Relaxed surfaces of Ba2V2O5 (P4/mmm)

Miller indices refer to the conventional cell with roughly a = 4.0 Å, c = 8.4 Å. A slab's termination, or an adsorbate's site, needn't be the most stable one. Unless it was free, the lattice is the bulk crystal's, which may come from another functional.

A (102) slab (12 Ba, 30 O and 12 V atoms, net moment 0.2 μB), relaxed in RPBE with the first 33 atoms held:
54
Lattice="7.9378 0 0 0 11.4784 0 0 0 24.4006" pbc="T T F"
O 1.984 10.336 6.915
O 5.953 1.696 7.052
Ba 0.001 2.991 8.038
Ba 3.968 2.991 8.038
O 3.982 5.994 7.963
O 7.925 5.994 7.963
V 5.953 0.322 8.141
Ba 0.011 8.934 8.145
Ba 3.957 8.934 8.145
O 3.978 0.211 8.178
O 7.928 0.211 8.178
V 1.984 11.473 8.237
V 1.984 5.908 8.313
V 5.953 5.984 8.337
O 1.984 1.716 9.294
O 5.953 4.357 9.296
O 1.984 4.497 9.434
O 1.984 7.503 9.378
O 5.953 7.489 9.423
O 5.953 10.326 9.508
O 1.984 10.304 9.666
V 1.984 3.059 10.893
O 3.989 3.11 10.877
O 7.917 3.11 10.877
Ba 0 0.249 10.955
Ba 3.969 0.249 10.955
V 5.953 3.162 10.951
Ba 0 5.987 10.956
Ba 3.969 5.987 10.956
V 1.984 8.812 10.96
O 0.021 8.865 11.035
O 3.948 8.865 11.035
V 5.953 8.916 11.019
O 5.959 1.681 12.269
O 2.002 1.649 12.416
O 2.021 4.528 12.546
O 5.968 4.538 12.534
O 5.988 7.4 12.512
O 2.027 7.514 12.612
O 5.937 10.247 12.638
V 1.616 6.008 13.646
O 0.057 0.261 13.723
V 5.859 0.493 13.685
V 6.025 6.001 13.698
V 1.982 0.164 13.77
O 3.978 0.288 13.757
Ba 7.922 2.945 13.794
Ba 3.965 3.092 13.837
Ba 3.973 8.9 13.898
Ba 7.915 9.074 13.884
O 7.817 5.911 14.319
O 4.577 6 14.619
O 2.027 10.253 14.847
O 5.976 1.611 15.018

A (102) slab with Cl added as an adsorbate (12 Ba, 1 Cl, 30 O and 12 V atoms, net moment 0.4 μB), relaxed in RPBE with the first 33 atoms held:
55
Lattice="7.9378 0 0 0 11.4784 0 0 0 24.4006" pbc="T T F"
O 1.984 10.336 6.915
O 5.953 1.696 7.052
Ba 0.001 2.991 8.038
Ba 3.968 2.991 8.038
O 3.982 5.994 7.963
O 7.925 5.994 7.963
V 5.953 0.322 8.141
Ba 0.011 8.934 8.145
Ba 3.957 8.934 8.145
O 3.978 0.211 8.178
O 7.928 0.211 8.178
V 1.984 11.473 8.237
V 1.984 5.908 8.313
V 5.953 5.984 8.337
O 1.984 1.716 9.294
O 5.953 4.357 9.296
O 1.984 4.497 9.434
O 1.984 7.503 9.378
O 5.953 7.489 9.423
O 5.953 10.326 9.508
O 1.984 10.304 9.666
V 1.984 3.059 10.893
O 3.989 3.11 10.877
O 7.917 3.11 10.877
Ba 0 0.249 10.955
Ba 3.969 0.249 10.955
V 5.953 3.162 10.951
Ba 0 5.987 10.956
Ba 3.969 5.987 10.956
V 1.984 8.812 10.96
O 0.021 8.865 11.035
O 3.948 8.865 11.035
V 5.953 8.916 11.019
O 5.954 1.664 12.275
O 1.984 1.661 12.392
O 1.984 4.479 12.448
O 5.953 7.403 12.42
O 5.953 4.496 12.526
O 1.984 7.574 12.586
O 5.954 10.261 12.678
V 1.984 5.958 13.542
O 0.105 0.281 13.723
O 3.862 0.278 13.722
V 5.953 0.45 13.679
Ba 3.983 3.044 13.744
Ba 7.924 3.044 13.743
V 1.984 0.14 13.771
V 5.953 6.061 13.771
O 0.142 5.912 13.983
O 3.827 5.912 13.983
Ba 4.003 8.892 13.952
Ba 7.903 8.891 13.953
O 1.984 10.23 14.815
O 5.949 1.489 15.038
Cl 5.953 7.426 15.913

A (102) slab with C added as an adsorbate (12 Ba, 1 C, 30 O and 12 V atoms, net moment 2 μB), relaxed in RPBE with the first 33 atoms held:
55
Lattice="7.9378 0 0 0 11.4784 0 0 0 24.4006" pbc="T T F"
O 1.984 10.336 6.915
O 5.953 1.696 7.052
Ba 0.001 2.991 8.038
Ba 3.968 2.991 8.038
O 3.982 5.994 7.963
O 7.925 5.994 7.963
V 5.953 0.322 8.141
Ba 0.011 8.934 8.145
Ba 3.957 8.934 8.145
O 3.978 0.211 8.178
O 7.928 0.211 8.178
V 1.984 11.473 8.237
V 1.984 5.908 8.313
V 5.953 5.984 8.337
O 1.984 1.716 9.294
O 5.953 4.357 9.296
O 1.984 4.497 9.434
O 1.984 7.503 9.378
O 5.953 7.489 9.423
O 5.953 10.326 9.508
O 1.984 10.304 9.666
V 1.984 3.059 10.893
O 3.989 3.11 10.877
O 7.917 3.11 10.877
Ba 0 0.249 10.955
Ba 3.969 0.249 10.955
V 5.953 3.162 10.951
Ba 0 5.987 10.956
Ba 3.969 5.987 10.956
V 1.984 8.812 10.96
O 0.021 8.865 11.035
O 3.948 8.865 11.035
V 5.953 8.916 11.019
O 5.941 1.681 12.267
O 1.963 1.663 12.41
O 5.91 4.531 12.494
O 5.908 7.393 12.459
O 1.981 4.561 12.554
O 2 7.516 12.639
O 5.95 10.25 12.634
V 5.88 6.002 13.646
O 3.881 0.263 13.718
O 7.929 0.286 13.743
V 6.041 0.485 13.676
V 1.982 0.153 13.761
Ba 3.969 2.961 13.799
Ba 7.898 3.106 13.83
V 2.177 5.997 13.75
Ba 7.911 8.885 13.871
Ba 3.979 9.032 13.897
O 4.017 5.95 14.218
C 7.443 5.976 14.533
O 1.932 10.242 14.828
O 5.912 1.583 15.016
O 0.731 5.934 15.083
